Relaxed crystal structures

BaPdBN (P4/nmm), relaxed in r2SCAN:
{"group": "P4/nmm", "origin": 2, "cell": {"a": 4.053, "c": 8.053}, "sites": [["Pd", "2a", 0.75, 0.25, 0], ["B", "2c", 0.25, 0.25, 0.1441], ["N", "2c", 0.25, 0.25, 0.3122], ["Ba", "2c", 0.25, 0.25, 0.6716]]}

SrPdBN (P4/nmm), relaxed in r2SCAN:
{"group": "P4/nmm", "origin": 2, "cell": {"a": 3.895, "c": 7.812}, "sites": [["Pd", "2a", 0.75, 0.25, 0], ["B", "2c", 0.25, 0.25, 0.1581], ["N", "2c", 0.25, 0.25, 0.3319], ["Sr", "2c", 0.25, 0.25, 0.6669]]}

BaLaPd2B2N2 (P4/nmm), relaxed in r2SCAN:
{"group": "P4/nmm", "origin": 2, "cell": {"a": 3.963, "c": 15.786}, "sites": [["Pd", "4f", 0.75, 0.25, 0.2608], ["B", "2c", 0.25, 0.25, 0.1836], ["N", "2c", 0.25, 0.25, 0.0978], ["Ba", "2c", 0.25, 0.25, 0.912], ["B", "2c", 0.25, 0.25, 0.6642], ["N", "2c", 0.25, 0.25, 0.5758], ["La", "2c", 0.25, 0.25, 0.4188]]}

BaSrPd2B2N2 (P4/nmm), relaxed in r2SCAN:
{"group": "P4/nmm", "origin": 2, "cell": {"a": 3.974, "c": 15.883}, "sites": [["Pd", "4f", 0.75, 0.25, 0.2581], ["B", "2c", 0.25, 0.25, 0.1831], ["N", "2c", 0.25, 0.25, 0.0978], ["Ba", "2c", 0.25, 0.25, 0.9123], ["B", "2c", 0.25, 0.25, 0.667], ["N", "2c", 0.25, 0.25, 0.5815], ["Sr", "2c", 0.25, 0.25, 0.4186]]}

Sr2NiPdB2N2 (P-4m2), relaxed in r2SCAN:
{"group": "P-4m2", "cell": {"a": 3.785, "c": 7.795}, "sites": [["Pd", "1a", 0, 0, 0], ["Ni", "1b", 0.5, 0.5, 0], ["B", "2g", 0, 0.5, 0.151], ["N", "2g", 0, 0.5, 0.3268], ["Sr", "2g", 0, 0.5, 0.6665]]}

Ba2RhPdB2N2 (P-4m2), relaxed in r2SCAN:
{"group": "P-4m2", "cell": {"a": 3.986, "c": 8.121}, "sites": [["Pd", "1a", 0, 0, 0], ["Rh", "1b", 0.5, 0.5, 0], ["B", "2g", 0, 0.5, 0.1417], ["N", "2g", 0, 0.5, 0.3102], ["Ba", "2g", 0, 0.5, 0.6689]]}

BaSrRhPdB2N2 (P-4m2), relaxed in r2SCAN:
{"group": "P-4m2", "cell": {"a": 3.914, "c": 15.979}, "sites": [["Pd", "2e", 0, 0, 0.2581], ["Rh", "2f", 0.5, 0.5, 0.258], ["B", "2g", 0, 0.5, 0.1848], ["N", "2g", 0, 0.5, 0.0989], ["Ba", "2g", 0, 0.5, 0.9135], ["B", "2g", 0, 0.5, 0.6681], ["N", "2g", 0, 0.5, 0.5823], ["Sr", "2g", 0, 0.5, 0.4201]]}

BaSr2RhPd2B3N3 (P-4m2), relaxed in r2SCAN:
{"group": "P-4m2", "cell": {"a": 3.908, "c": 23.758}, "sites": [["Pd", "2e", 0, 0, 0.1737], ["Rh", "2f", 0.5, 0.5, 0.1735], ["Pd", "1c", 0.5, 0.5, 0.5], ["Pd", "1d", 0, 0, 0.5], ["B", "2g", 0, 0.5, 0.1247], ["N", "2g", 0, 0.5, 0.0669], ["Ba", "2g", 0, 0.5, 0.942], ["B", "2g", 0, 0.5, 0.7769], ["N", "2g", 0, 0.5, 0.7187], ["Sr", "2g", 0, 0.5, 0.2805], ["N", "2g", 0, 0.5, 0.392], ["B", "2g", 0, 0.5, 0.4489], ["Sr", "2g", 0, 0.5, 0.6115]]}

Sr2NiPdB2N2 (P-4m2), relaxed in PBEsol:
{"group": "P-4m2", "cell": {"a": 3.749, "c": 7.747}, "sites": [["Pd", "1a", 0, 0, 0], ["Ni", "1b", 0.5, 0.5, 0], ["B", "2g", 0, 0.5, 0.1496], ["N", "2g", 0, 0.5, 0.3279], ["Sr", "2g", 0, 0.5, 0.6658]]}

Ba2IrPdB2N2 (P-4m2), relaxed in r2SCAN:
{"group": "P-4m2", "cell": {"a": 3.962, "c": 8.201}, "sites": [["Pd", "1a", 0, 0, 0], ["Ir", "1b", 0.5, 0.5, 0], ["B", "2g", 0, 0.5, 0.1427], ["N", "2g", 0, 0.5, 0.3105], ["Ba", "2g", 0, 0.5, 0.667]]}

Sr2NiPdB2N2 (Pccm), relaxed in r2SCAN:
{"group": "Pccm", "cell": {"a": 5.361, "b": 7.77, "c": 5.363}, "sites": [["Ni", "2e", 0, 0, 0.25], ["Pd", "2f", 0.5, 0, 0.25], ["B", "4q", 0.2301, 0.1503, 0], ["N", "4q", 0.2436, 0.3264, 0], ["Sr", "4q", 0.2521, 0.6671, 0]]}
